Relaxed crystal structures

Lu4ScN5 (I4/m), relaxed in r2SCAN:
{"group": "I4/m", "cell": {"a": 7.435, "c": 4.71}, "sites": [["Sc", "2a", 0, 0, 0], ["Lu", "8h", 0.2014, 0.3995, 0], ["N", "2b", 0, 0, 0.5], ["N", "8h", 0.2948, 0.0979, 0]]}

Be3ScN3 (P-31m), relaxed in r2SCAN:
{"group": "P-31m", "cell": {"a": 5.104, "c": 5.165}, "sites": [["Sc", "2c", "1/3", "2/3", 0], ["N", "6k", 0.3428, 0, 0.2827], ["Be", "6k", 0.325, 0, 0.6302]]}

Mg3Sc4N6 (R-3m), relaxed in r2SCAN:
{"group": "R-3m", "cell": {"a": 6.571, "c": 24.405}, "sites": [["Mg", "18h", 0.82, 0.18, 0.0277], ["Sc", "6c", 0, 0, 0.1142], ["Sc", "18h", 0.4956, 0.5044, 0.114], ["N", "18h", 0.1622, 0.8378, 0.0597], ["N", "6c", 0, 0, 0.2655], ["N", "3b", 0, 0, 0.5], ["N", "9d", 0.5, 0, 0.5]]}

Sr3Sc2N4 (C2/c), relaxed in r2SCAN:
{"group": "C2/c", "cell": {"a": 11.256, "b": 9.222, "c": 6.111, "beta": 92.65}, "sites": [["Sr", "8f", 0.1133, 0.1429, 0.5616], ["Sr", "4e", 0, 0.3925, 0.25], ["Sc", "8f", 0.2932, 0.1155, 0.0923], ["N", "8f", 0.1183, 0.1868, 0.011], ["N", "8f", 0.3349, 0.075, 0.4245]]}

Ba3Sc2N4 (C2/c), relaxed in r2SCAN:
{"group": "C2/c", "cell": {"a": 11.637, "b": 9.722, "c": 6.467, "beta": 93.58}, "sites": [["Ba", "8f", 0.1134, 0.1608, 0.5778], ["Ba", "4e", 0, 0.4097, 0.25], ["Sc", "8f", 0.2762, 0.1116, 0.0772], ["N", "8f", 0.1206, 0.218, 0.0016], ["N", "8f", 0.3124, 0.0654, 0.3963]]}

Ca4TiN4 (P-43m), relaxed in HSEsol:
{"group": "P-43m", "cell": {"a": 5.069}, "sites": [["Ti", "1a", 0, 0, 0], ["N", "4e", 0.2204, 0.2204, 0.2204], ["Ca", "4e", 0.7164, 0.7164, 0.7164]]}

Sr4TiN4 (P-43m), relaxed in HSEsol:
{"group": "P-43m", "cell": {"a": 5.37}, "sites": [["Ti", "1a", 0, 0, 0], ["N", "4e", 0.209, 0.209, 0.209], ["Sr", "4e", 0.718, 0.718, 0.718]]}

Ca4TiN4 (P-1), relaxed in HSEsol:
{"group": "P-1", "cell": {"a": 5.922, "b": 5.956, "c": 8.872, "alpha": 71.74, "beta": 79.5, "gamma": 67.96}, "sites": [["Ti", "2i", 0.2839, 0.6519, 0.2437], ["Ca", "2i", 0.227, 0.9223, 0.8239], ["Ca", "2i", 0.2618, 0.2707, 0.0197], ["Ca", "2i", 0.7649, 0.5453, 0.3929], ["Ca", "2i", 0.271, 0.0188, 0.4277], ["N", "2i", 0.4869, 0.3242, 0.3627], ["N", "2i", 0.0302, 0.7912, 0.3901], ["N", "2i", 0.4814, 0.8644, 0.1957], ["N", "2i", 0.1165, 0.6682, 0.0729]]}
